Relaxed structures from a DFT study of these cases:
- Ge on Zn's site with added H near the interface of amorphous Al2O3 on amorphous InGaZn4O7
- Ge on Zn's site near the interface of amorphous Al2O3 on amorphous InGaZn4O7

They can include metastable forms and reference structures, such as a clean host or a free molecule. Learned potentials proposed many of the starting structures, and made any amorphous part.

A periodic cell (Al52Ga11GeHIn11O155Zn43, charge +3), relaxed in r2SCAN:
274
Lattice="11 0 0 0 11 0 0 0 25.5228" pbc="T T T"
O 2.183 0.305 0.025
Al 3.622 1.342 0.038
Zn 3.567 4.37 0.043
Zn 0.557 1.318 0.198
O 5.523 3.896 0.164
O 8.557 7.739 0.194
Al 10.681 4.572 0.349
Zn 2.297 6.917 0.314
Zn 10.525 7.89 0.409
Zn 5.095 8.641 0.388
Ga 6.648 0.497 0.509
In 7.543 5.815 0.631
O 7.004 9.725 0.602
O 3.209 8.811 0.783
Zn 8.619 2.333 1.386
O 3 5.584 1.449
O 6.031 7.195 1.447
O 3.96 1.894 1.694
O 10.419 1.578 1.84
O 6.878 1.381 2.117
O 7.758 4.012 2.059
O 0.861 7.613 2.09
In 7.747 8.459 2.145
O 10.842 4.484 2.15
In 5.705 3.203 2.251
Zn 4.468 6.52 2.368
Zn 1.348 5.721 2.557
O 8.749 6.65 2.646
Zn 2.351 8.887 2.596
Zn 10.672 10.92 2.784
Ga 3.059 0.973 3.023
O 9.529 9.383 3.03
O 1.669 10.7 3.019
Zn 0.342 2.798 3.164
O 4.91 4.889 3.328
Zn 10.471 7.672 3.483
In 8.951 4.826 3.628
O 3.806 7.913 3.614
O 6.96 9.577 3.714
Zn 6.345 0.605 3.821
O 2.169 2.437 3.826
O 4.408 10.986 3.805
O 5.445 2.491 4.407
O 1.942 5.49 4.448
Zn 5.214 9.022 4.414
In 3.442 3.888 4.624
O 10.213 3.41 4.724
Ga 8.669 10.021 4.671
O 10.31 0.187 4.828
Zn 5.779 5.796 4.82
O 1.003 8.444 4.819
Zn 1.138 10.417 5.025
O 9.961 6.397 5.119
Zn 2.653 7.298 5.073
O 7.59 5.025 5.29
O 7.672 0.458 5.385
Zn 4.329 0.637 5.649
O 6.41 7.401 5.62
In 0.375 4.882 5.759
Zn 9.443 1.616 5.904
Ga 8.187 6.886 5.935
O 8.929 8.718 5.992
In 6.453 3.266 6.134
O 4.652 4.71 6.078
O 2.465 0.296 6.159
O 4.974 9.771 6.222
In 10.862 8.066 6.536
O 1.805 3.635 6.686
Zn 1.508 1.709 6.936
O 3.331 7.665 6.855
Zn 6.601 10.776 6.875
O 5.434 1.469 7.073
O 8.23 2.547 7.142
Zn 5.377 8.112 7.213
Zn 2.961 9.629 7.288
O 0.542 6.247 7.474
O 10.725 1.514 7.604
O 0.944 9.397 7.645
O 8.662 6.822 7.832
Zn 4.654 5.156 7.952
O 6.19 3.998 8.19
Zn 2.306 6.867 8.242
O 6.714 9.624 8.435
Zn 9.704 2.909 8.533
Ga 1.954 3.872 8.53
Zn 0.115 10.855 8.547
Zn 4.208 1.226 8.556
O 5.708 6.751 8.595
Zn 6.948 2.28 8.691
Zn 7.3 5.511 8.661
O 2.562 2.172 8.924
Zn 10.219 5.783 8.912
O 3.879 10.327 8.91
O 3.108 5.162 9.131
In 8.302 8.523 9.068
O 0.36 4.096 9.416
O 8.775 4.525 9.44
O 9.555 10.114 9.641
O 5.689 1.391 9.936
O 2.338 7.709 9.929
O 8.558 2.058 10.035
Zn 5.667 10.266 10.075
O 1.158 0.042 10.236
Zn 5.509 7.274 10.396
O 10.332 7.107 10.48
Ga 8.533 0.359 10.65
In 2.821 9.654 10.594
O 7.632 7.222 10.674
In 2.143 1.748 10.993
Ga 8.338 3.68 11.092
Ga 1.08 7.276 11.139
Zn 3.413 5.085 11.161
O 4.745 8.838 11.248
Zn 10.847 10.106 11.33
O 7.213 10.318 11.304
Ga 5.382 2.464 11.381
O 6.539 3.926 11.357
Zn 0.323 4.428 11.368
O 3.688 3.192 11.562
O 3.479 0.312 11.777
Ge 8.97 6.937 11.791
O 9.491 5.122 11.913
O 4.865 6.143 11.905
O 1.139 8.875 12.036
O 0.585 2.662 12.075
O 1.643 5.744 12.064
O 9.604 0.314 12.233
O 9.37 8.475 12.657
O 8.434 2.682 12.821
Zn 6.349 5.309 12.779
Zn 4.342 7.79 12.831
Zn 8.171 10.06 12.984
O 5.634 1.603 13.118
Ga 10.136 1.984 13.123
H 6.456 8.557 13.225
Al 4.098 0.503 13.387
O 7.988 6.352 13.486
Zn 0.076 8.553 13.692
Zn 9.589 5.244 13.935
O 2.831 7.512 13.903
Zn 4.264 3.239 14.044
Al 1.899 5.995 14.048
Ga 7.08 2.465 14.085
O 6.169 8.197 14.079
Zn 1.542 2.634 14.173
O 2.667 4.378 14.204
O 0.117 6.639 14.194
O 0.202 1.165 14.308
O 3.165 1.626 14.257
O 6.166 4.101 14.307
O 4.188 9.948 14.317
O 10.453 3.656 14.391
O 7.212 10.489 14.584
O 1.208 9.617 14.845
Al 7.565 7.342 14.999
Al 2.812 8.906 14.987
Al 5.706 9.795 15.298
Al 0.332 10.993 15.543
O 7.763 1.848 15.69
O 9.065 7.811 15.804
O 1.7 5.927 15.936
O 9.678 10.391 15.896
Al 8.092 0.148 15.965
O 4.278 5.676 15.982
Al 0.103 6.701 16.047
O 4.571 3.223 16.111
Al 10.729 3.732 16.121
Al 2.903 4.417 16.136
Al 5.843 4.761 16.053
O 1.457 3.2 16.234
O 6.763 6.354 16.153
O 5.321 0.141 16.532
O 10.025 5.378 16.517
O 3.165 8.383 16.604
O 6.385 8.86 16.639
O 7.361 4.124 16.944
O 0.838 0.532 17.048
Al 9.723 8.962 16.969
Al 4.809 1.775 17.095
O 0.312 8.166 17.061
O 9.794 2.833 17.232
Al 3.522 6.449 17.442
Al 1.592 1.964 17.542
Al 7.924 2.492 17.519
Al 8.53 5.297 17.556
O 7.717 0.019 17.7
Al 6.406 7.431 17.786
O 3.264 1.5 17.915
O 3.027 4.695 17.911
Al 1.897 8.617 17.869
Al 6.078 10.238 17.996
O 6.137 2.317 18.179
O 5.041 6.482 18.415
O 7.782 6.577 18.513
O 2.418 7.154 18.628
O 9.455 9.429 18.653
O 2.208 10.034 18.82
O 1.059 2.923 18.91
O 5.938 8.783 19.03
O 8.744 1.89 19.103
Al 10.171 3.042 19.123
O 9.164 4.555 19.093
O 5.091 0.118 19.32
Al 8.942 0.136 19.264
Al 3.328 0.328 19.256
Al 2.493 4.166 19.491
Al 5.733 3.074 19.713
O 6.459 4.668 20.041
O 3.929 3.083 20.083
O 1.118 5.272 20.07
Al 5.189 5.9 20.09
O 0.717 8.398 20.093
Al 9.985 8.495 20.054
O 10.66 0.246 20.249
Al 8.174 5.606 20.159
Al 2.011 6.934 20.34
O 9.297 6.994 20.45
Al 1.171 10.132 20.417
O 7.738 10.767 20.547
O 3.558 5.559 20.625
Al 5.022 8.626 20.562
O 2.435 0.415 20.783
Al 6.101 0.332 20.895
O 10.518 3.01 20.949
O 3.29 8.323 20.963
O 5.895 2.058 21.141
O 5.853 7.144 21.171
Al 0.559 4.342 21.432
O 9.525 9.175 21.641
Al 10.736 1.409 21.68
O 5.282 9.958 21.659
Al 4.24 2.621 21.842
O 2.183 3.744 22.045
O 8.378 5.531 22.023
O 1.819 6.627 22.139
Al 9.019 7.284 22.188
Al 8.393 10.456 22.229
O 0.947 10.048 22.341
O 9.22 1.102 22.514
Al 3.28 5.325 22.511
Al 2.345 0.305 22.578
Al 2.959 8.067 22.744
O 3.958 1.131 22.765
O 4.709 4.077 22.8
O 1.058 1.595 22.946
O 6.821 0.311 22.974
O 10.788 4.791 22.977
O 7.625 7.932 23.003
O 4.203 6.829 23.147
Al 5.966 7.217 23.079
Al 8.954 4.561 23.343
O 10.424 7.479 23.281
O 7.548 3.367 23.393
Al 10.611 9.3 23.371
Al 5.059 10.55 23.391
Al 7.89 1.646 23.54
O 3.247 9.839 23.494
Al 0.807 6.343 23.658
Al 1.637 3.25 23.778
O 8.955 9.932 23.899
Al 6.035 4.207 23.984
O 2.282 5.085 24.096
O 5.756 8.861 24.106
O 6.526 5.874 24.197
O 1.926 7.859 24.223
Al 7.697 8.874 24.564
O 3.025 2.724 24.746
Al 2.119 9.559 25.021
O 5.05 0.403 25.09
O 0.399 3.15 25.124
O 9.069 4.721 25.131
O 0.293 9.541 25.085
O 8.015 1.467 25.27
O 0.351 6.136 25.437

A periodic cell (Al52Ga11GeHIn11O155Zn43, net moment 1 μB), relaxed in r2SCAN:
274
Lattice="11 0 0 0 11 0 0 0 25.5228" pbc="T T T"
Al 3.626 1.368 0.004
Zn 3.567 4.405 0.019
Zn 0.553 1.34 0.159
O 5.52 3.915 0.154
O 8.559 7.761 0.165
Al 10.675 4.586 0.327
Zn 2.246 6.971 0.368
Zn 10.511 7.901 0.411
Zn 5.087 8.64 0.383
Ga 6.64 0.499 0.504
O 7.001 9.73 0.593
In 7.553 5.813 0.658
O 3.205 8.853 0.776
Zn 8.626 2.297 1.403
O 3.002 5.599 1.423
O 6.013 7.205 1.423
O 3.968 1.878 1.662
O 10.429 1.538 1.797
O 7.761 3.965 2.036
O 6.882 1.357 2.113
O 10.859 4.457 2.119
O 0.897 7.585 2.069
In 7.758 8.439 2.126
In 5.708 3.185 2.255
Zn 4.479 6.492 2.369
O 8.685 6.57 2.536
Zn 1.376 5.667 2.571
Zn 2.379 8.876 2.62
Zn 10.691 10.879 2.755
Ga 3.078 0.952 3.005
O 9.559 9.321 3.001
O 1.682 10.683 2.982
Zn 0.361 2.752 3.137
O 4.896 4.857 3.315
Zn 10.529 7.646 3.486
In 8.982 4.78 3.59
O 3.821 7.889 3.602
O 6.993 9.559 3.686
Zn 6.359 0.588 3.826
O 2.186 2.413 3.785
O 4.426 10.955 3.767
O 5.47 2.468 4.387
O 1.977 5.439 4.438
Zn 5.264 8.964 4.396
O 10.232 3.334 4.689
In 3.462 3.819 4.68
Ga 8.692 9.982 4.661
O 10.322 0.143 4.785
Zn 5.799 5.74 4.801
O 1.035 8.42 4.792
O 9.99 6.343 4.993
Zn 1.142 10.396 5.024
Zn 2.673 7.243 5.067
O 7.612 4.962 5.234
O 7.699 0.429 5.353
O 6.447 7.368 5.543
Zn 4.343 0.593 5.625
In 0.418 4.782 5.745
Zn 9.492 1.582 5.883
Ga 8.22 6.803 5.854
O 8.963 8.672 5.979
O 2.486 0.256 6.122
O 4.712 4.67 6.08
In 6.493 3.217 6.15
O 5.03 9.736 6.176
In 10.905 8.008 6.523
O 1.919 3.564 6.69
O 3.359 7.636 6.828
Zn 6.622 10.795 6.866
O 5.425 1.452 7.027
Zn 1.598 1.646 7.035
O 8.27 2.462 7.132
Zn 5.407 8.081 7.176
Zn 2.998 9.591 7.234
O 0.635 6.19 7.371
O 10.78 1.416 7.597
O 0.988 9.366 7.607
O 8.737 6.683 7.685
Zn 4.723 5.128 7.956
O 6.261 3.974 8.2
Zn 2.358 6.824 8.239
O 6.795 9.632 8.392
O 5.714 6.737 8.537
Zn 4.276 1.21 8.585
Zn 9.795 2.785 8.559
Ga 2.071 3.805 8.565
Zn 0.182 10.785 8.592
Zn 7.08 2.284 8.729
Zn 7.374 5.491 8.73
Zn 10.291 5.577 8.741
In 8.393 8.46 8.826
O 3.968 10.279 8.806
O 2.609 2.093 8.989
O 3.171 5.159 9.13
O 0.461 4.018 9.407
O 8.845 4.356 9.379
O 9.601 10.011 9.629
O 5.79 1.392 9.902
O 2.36 7.695 9.93
Zn 5.711 10.213 10.037
O 8.649 1.923 10.088
O 10.503 6.926 10.164
O 7.744 6.982 10.296
O 1.287 10.966 10.279
Zn 5.64 7.186 10.399
In 2.959 9.589 10.503
Ga 8.582 0.211 10.716
Ga 8.432 3.564 11.115
Ga 1.097 7.197 11.112
In 2.236 1.703 11.182
Zn 3.507 5.18 11.194
O 4.824 8.746 11.171
Ga 5.451 2.497 11.322
Zn 10.935 10.056 11.288
O 7.197 10.242 11.303
O 6.647 3.912 11.366
Zn 0.37 4.359 11.375
O 3.759 0.232 11.549
O 3.778 3.268 11.459
Ge 9.155 6.845 11.456
O 9.511 4.983 11.852
O 0.462 2.55 12.017
O 5.018 6.132 11.986
O 1.691 5.715 12.072
O 0.872 8.679 12.128
O 9.662 0.111 12.235
O 8.422 2.532 12.886
Zn 6.495 5.234 12.873
Ga 10.083 1.741 13.033
Zn 4.773 7.865 12.978
O 5.545 1.673 13.099
H 8.915 7.99 13.143
Zn 7.494 9.813 13.102
Al 4.074 0.554 13.233
O 2.782 1.68 13.473
O 3.005 7.612 13.842
Zn 10.946 8.577 13.842
Zn 4.187 3.233 13.875
Zn 9.614 5.352 13.897
O 7.889 6.137 13.901
O 8.923 8.615 13.92
Al 2.057 6.107 14.086
O 6.255 8.492 14.144
Ga 7.065 2.299 14.172
Zn 1.35 2.778 14.154
O 2.665 4.431 14.225
O 4.165 10.161 14.309
O 10.601 3.881 14.434
O 6.153 3.967 14.401
O 0.292 6.704 14.391
O 10.953 1.298 14.524
O 7.06 10.916 14.649
O 1.194 9.748 14.767
Al 2.821 9.056 14.872
Al 7.631 7.53 15.037
Al 5.688 9.884 15.327
Al 0.243 10.997 15.6
O 7.832 1.956 15.842
O 4.118 2.759 15.816
Al 6.144 4.994 15.938
O 9.604 10.299 15.998
Al 8.074 0.215 16.083
Al 3.015 4.197 16.12
O 4.435 5.351 16.099
O 2.062 6.073 16.059
Al 10.76 3.781 16.161
Al 0.413 6.694 16.212
O 6.564 6.677 16.163
O 1.45 3.183 16.268
O 8.985 7.475 16.375
O 3.255 8.682 16.499
O 5.253 0.164 16.645
O 6.574 9.084 16.696
O 7.62 4.433 16.841
O 10.395 5.407 16.79
O 0.833 0.502 17.098
Al 4.728 1.788 17.095
O 0.424 8.273 17.06
Al 9.743 8.897 17.093
O 9.861 2.864 17.289
Al 3.494 6.243 17.433
Al 7.988 2.754 17.499
Al 8.729 5.712 17.517
Al 1.552 1.963 17.594
O 7.719 0.132 17.826
Al 6.347 7.551 17.769
Al 2.063 8.727 17.781
O 3.227 1.543 18.023
O 6.081 2.594 18.031
O 3.052 4.55 17.952
Al 6.098 10.34 18.036
O 4.986 6.553 18.413
O 2.446 7.201 18.549
O 7.673 6.679 18.607
O 9.487 9.503 18.726
O 2.286 10.05 18.887
O 1.043 2.928 18.983
O 5.821 8.874 19.017
Al 10.154 3.169 19.134
O 9.181 4.706 19.071
O 8.694 2.041 19.151
Al 8.93 0.254 19.267
Al 3.371 0.377 19.322
O 5.153 0.279 19.37
Al 2.478 4.126 19.549
Al 5.73 3.121 19.68
O 1.119 5.331 20.031
O 3.943 3.08 20.147
O 6.437 4.708 20.055
Al 8.129 5.682 20.13
Al 5.185 5.951 20.056
Al 10.007 8.564 20.104
O 0.732 8.438 20.152
O 10.682 0.325 20.274
Al 2.016 6.987 20.286
Al 1.194 10.174 20.431
O 9.308 7.056 20.464
O 3.561 5.584 20.614
Al 5 8.661 20.566
O 7.777 10.823 20.582
O 2.452 0.446 20.828
Al 6.146 0.386 20.936
O 10.473 3.115 20.979
O 3.285 8.346 20.965
O 5.973 2.128 21.141
O 5.846 7.189 21.162
Al 0.523 4.458 21.417
Al 10.738 1.503 21.671
O 9.554 9.234 21.687
O 5.289 9.998 21.651
Al 4.342 2.629 21.859
O 2.127 3.826 22.009
O 8.348 5.585 22.014
O 1.81 6.658 22.12
Al 9.021 7.317 22.196
Al 8.425 10.514 22.249
O 0.962 10.083 22.383
O 9.239 1.163 22.541
Al 3.265 5.354 22.482
Al 2.35 0.342 22.606
Al 2.948 8.082 22.735
O 3.991 1.156 22.775
O 4.7 4.104 22.814
O 1.07 1.649 22.928
O 6.826 0.356 22.961
O 10.758 4.88 22.969
O 7.623 7.98 22.99
O 4.201 6.85 23.134
Al 5.966 7.246 23.064
Al 8.936 4.614 23.326
O 10.421 7.52 23.297
O 7.537 3.411 23.388
Al 10.612 9.337 23.384
Al 5.06 10.557 23.387
Al 7.886 1.696 23.541
O 3.263 9.85 23.484
Al 1.642 3.293 23.745
Al 0.809 6.379 23.657
O 8.953 9.979 23.923
Al 6.032 4.253 23.99
O 2.275 5.111 24.075
O 5.752 8.884 24.097
O 6.529 5.914 24.193
O 1.931 7.875 24.225
Al 7.696 8.899 24.56
O 3.025 2.757 24.724
Al 2.121 9.576 25.006
O 5.052 0.413 25.074
O 0.393 3.175 25.08
O 9.065 4.745 25.112
O 0.296 9.554 25.102
O 7.994 1.49 25.262
O 0.342 6.152 25.426
O 2.182 0.34 25.454

A periodic cell (Al52Ga11GeHIn11O155Zn43, net moment 1 μB), relaxed in r2SCAN:
274
Lattice="11 0 0 0 11 0 0 0 25.5228" pbc="T T T"
Al 3.608 1.353 0.026
Zn 3.539 4.376 0.04
Zn 0.534 1.309 0.214
O 5.483 3.86 0.161
O 8.552 7.766 0.195
Al 10.668 4.563 0.341
Zn 2.244 6.965 0.382
Zn 10.507 7.885 0.41
Zn 5.076 8.649 0.408
Ga 6.632 0.504 0.508
O 6.999 9.736 0.613
In 7.555 5.828 0.667
O 3.192 8.843 0.799
Zn 8.608 2.311 1.415
O 2.989 5.588 1.438
O 6.014 7.215 1.448
O 3.932 1.892 1.679
O 10.404 1.545 1.842
O 7.73 3.986 2.038
O 6.859 1.383 2.111
O 10.837 4.462 2.134
O 0.873 7.594 2.054
In 7.743 8.461 2.164
In 5.669 3.197 2.267
Zn 4.463 6.507 2.372
Zn 1.353 5.682 2.573
O 8.698 6.596 2.562
Zn 2.336 8.901 2.642
Zn 10.685 10.905 2.845
Ga 3.037 0.967 3.021
O 1.655 10.7 3.026
O 9.525 9.351 3.076
Zn 0.341 2.771 3.164
O 4.884 4.881 3.333
Zn 10.506 7.667 3.467
In 8.955 4.791 3.587
O 3.804 7.907 3.598
O 6.973 9.577 3.733
O 4.422 10.972 3.73
Zn 6.353 0.6 3.81
O 2.166 2.449 3.798
O 5.414 2.483 4.412
O 1.939 5.481 4.444
Zn 5.193 9.043 4.388
O 10.205 3.384 4.708
In 3.431 3.868 4.692
Ga 8.667 10.03 4.725
O 10.296 0.183 4.845
Zn 5.77 5.793 4.816
O 1.016 8.428 4.755
O 9.956 6.419 5.027
Zn 2.66 7.279 5.067
O 7.586 4.978 5.227
Zn 1.092 10.396 5.185
O 7.671 0.507 5.348
Zn 4.342 0.716 5.564
O 6.455 7.402 5.572
In 0.377 4.842 5.764
Zn 9.468 1.658 5.915
Ga 8.203 6.792 5.866
O 2.517 0.369 6.098
O 4.687 4.721 6.092
O 8.934 8.774 6.132
In 6.465 3.263 6.174
O 4.961 9.808 6.17
In 10.917 8.011 6.501
O 1.905 3.659 6.668
O 3.339 7.71 6.819
Zn 6.55 10.909 6.84
O 5.38 1.536 7.029
Zn 1.579 1.736 6.967
O 8.232 2.519 7.181
Zn 5.405 8.16 7.181
Zn 3.023 9.687 7.251
O 0.615 6.233 7.428
O 0.928 9.585 7.358
O 10.77 1.579 7.568
O 8.744 6.699 7.668
Zn 4.695 5.158 7.977
O 6.249 4.043 8.211
Zn 2.408 6.83 8.219
O 6.703 9.726 8.324
Ga 2.005 3.882 8.54
O 5.677 6.78 8.532
In 8.45 8.705 8.506
Zn 0.158 10.913 8.519
Zn 4.256 1.232 8.574
Zn 9.735 2.911 8.578
Zn 7.341 5.615 8.67
Zn 7.038 2.38 8.813
Zn 10.257 5.721 8.847
O 2.587 2.166 8.904
O 3.913 10.33 8.894
O 3.152 5.167 9.16
O 0.403 4.08 9.409
O 8.769 4.533 9.454
O 9.569 10.181 9.537
O 2.264 7.763 9.838
O 5.725 1.414 9.919
Zn 5.733 10.232 10.036
O 8.637 2.046 10.114
O 7.776 7.566 10.119
O 1.244 10.987 10.172
O 10.413 7.048 10.355
Zn 5.725 7.312 10.386
In 2.904 9.603 10.611
Ga 8.566 0.311 10.736
In 2.201 1.708 10.98
Ga 1.12 7.217 11.119
Ga 8.438 3.689 11.173
Zn 3.548 5.109 11.225
O 4.806 8.81 11.21
Zn 10.881 10.006 11.18
Ga 5.434 2.434 11.413
Zn 0.403 4.386 11.403
Ge 8.899 6.953 11.409
O 7.15 10.416 11.362
O 3.737 3.181 11.524
O 6.627 3.846 11.451
O 3.515 0.28 11.782
O 9.626 5.055 11.883
O 5.037 6.147 11.896
H 7.603 6.265 11.873
O 1.112 8.811 12.015
O 0.641 2.589 12.061
O 1.732 5.731 12.065
O 9.743 0.193 12.169
O 9.24 8.303 12.569
O 8.54 2.625 12.91
Zn 6.49 5.281 12.891
Ga 10.189 1.784 13.005
Zn 4.725 7.811 12.956
Zn 7.63 9.489 12.97
O 5.646 1.573 13.144
Al 4.107 0.517 13.402
Zn 10.956 8.555 13.616
Zn 9.674 5.309 13.876
O 2.997 7.522 13.851
O 7.944 5.974 14.033
Ga 7.128 2.402 14.105
Zn 4.282 3.221 14.069
Al 2.001 6.054 14.069
O 6.328 8.257 14.115
O 3.109 1.661 14.185
Zn 1.496 2.748 14.158
O 2.746 4.429 14.247
O 0.236 6.724 14.261
O 4.216 9.974 14.319
O 0.139 1.266 14.415
O 10.737 3.871 14.417
O 6.13 3.993 14.365
O 7.219 10.56 14.599
O 1.198 9.626 14.752
Al 2.823 8.922 14.907
Al 7.522 7.277 15.102
Al 5.763 9.735 15.262
Al 0.362 10.992 15.525
O 7.8 1.854 15.755
O 8.992 7.854 15.91
Al 8.118 0.144 15.969
O 4.345 5.673 16.042
O 1.821 5.989 16.011
O 9.719 10.421 15.956
Al 10.802 3.828 16.146
Al 5.895 4.755 16.08
Al 0.2 6.725 16.086
O 4.549 3.213 16.174
Al 2.977 4.4 16.172
O 1.519 3.236 16.295
O 6.767 6.37 16.385
O 5.324 0.154 16.547
O 10.105 5.455 16.649
O 3.159 8.447 16.558
O 6.303 8.871 16.717
O 0.948 0.497 17.022
O 7.406 4.137 16.967
Al 9.733 8.982 16.995
Al 4.832 1.765 17.127
O 0.338 8.221 17.064
O 9.868 2.875 17.229
Al 3.499 6.459 17.443
Al 1.614 1.967 17.544
Al 7.981 2.527 17.504
Al 8.507 5.395 17.555
O 7.733 10.965 17.718
Al 1.931 8.674 17.818
Al 6.392 7.457 17.869
O 3.283 1.517 17.964
O 3.064 4.711 17.964
Al 6.068 10.232 17.98
O 6.173 2.322 18.203
O 4.983 6.573 18.502
O 7.764 6.604 18.646
O 2.398 7.207 18.62
O 9.485 9.417 18.698
O 1.084 2.906 18.944
O 2.211 10.034 18.861
O 8.793 1.875 19.066
Al 10.188 3.068 19.099
O 9.139 4.555 19.099
O 5.992 8.827 19.113
Al 8.934 0.119 19.246
O 5.086 0.128 19.329
Al 3.325 0.335 19.277
Al 2.497 4.16 19.516
Al 5.74 3.075 19.723
O 3.94 3.079 20.121
O 6.438 4.668 20.073
O 1.116 5.289 20.063
Al 5.176 5.905 20.121
Al 10.001 8.475 20.086
Al 8.18 5.606 20.179
O 0.725 8.402 20.173
O 10.671 0.247 20.276
Al 2.005 6.957 20.335
Al 1.173 10.135 20.441
O 9.378 6.948 20.507
Al 5.032 8.619 20.589
O 7.752 10.798 20.565
O 3.547 5.558 20.656
O 2.444 0.409 20.814
Al 6.099 0.322 20.865
O 10.499 3.033 20.945
O 3.302 8.32 20.988
O 5.912 2.047 21.154
O 5.845 7.139 21.22
Al 0.535 4.372 21.422
Al 10.727 1.433 21.67
O 9.503 9.169 21.658
O 5.29 9.969 21.672
Al 4.273 2.608 21.858
O 2.147 3.764 22.039
O 8.33 5.543 22.049
O 1.81 6.636 22.148
Al 9.015 7.285 22.217
Al 8.396 10.475 22.238
O 0.943 10.053 22.379
O 9.22 1.123 22.527
Al 3.26 5.321 22.517
Al 2.338 0.309 22.602
O 3.958 1.133 22.787
O 4.699 4.072 22.816
Al 2.956 8.058 22.761
O 1.05 1.606 22.933
O 6.828 0.306 23.01
O 10.757 4.812 22.969
O 7.619 7.928 23.034
Al 5.958 7.21 23.11
O 4.191 6.816 23.178
O 10.419 7.489 23.31
O 7.531 3.368 23.404
Al 8.932 4.569 23.35
Al 10.606 9.306 23.391
Al 5.06 10.551 23.398
O 3.25 9.832 23.5
Al 7.886 1.651 23.555
Al 0.805 6.346 23.67
Al 1.617 3.25 23.765
O 8.954 9.945 23.909
Al 6.019 4.207 24.01
O 2.254 5.078 24.092
O 5.745 8.863 24.122
O 6.512 5.87 24.233
O 1.923 7.857 24.242
Al 7.688 8.892 24.577
O 3.003 2.73 24.735
Al 2.111 9.563 25.024
O 5.037 0.403 25.093
O 0.373 3.139 25.106
O 9.057 4.728 25.129
O 0.287 9.541 25.102
O 8.013 1.468 25.279
O 0.332 6.127 25.434
O 2.167 0.319 25.497
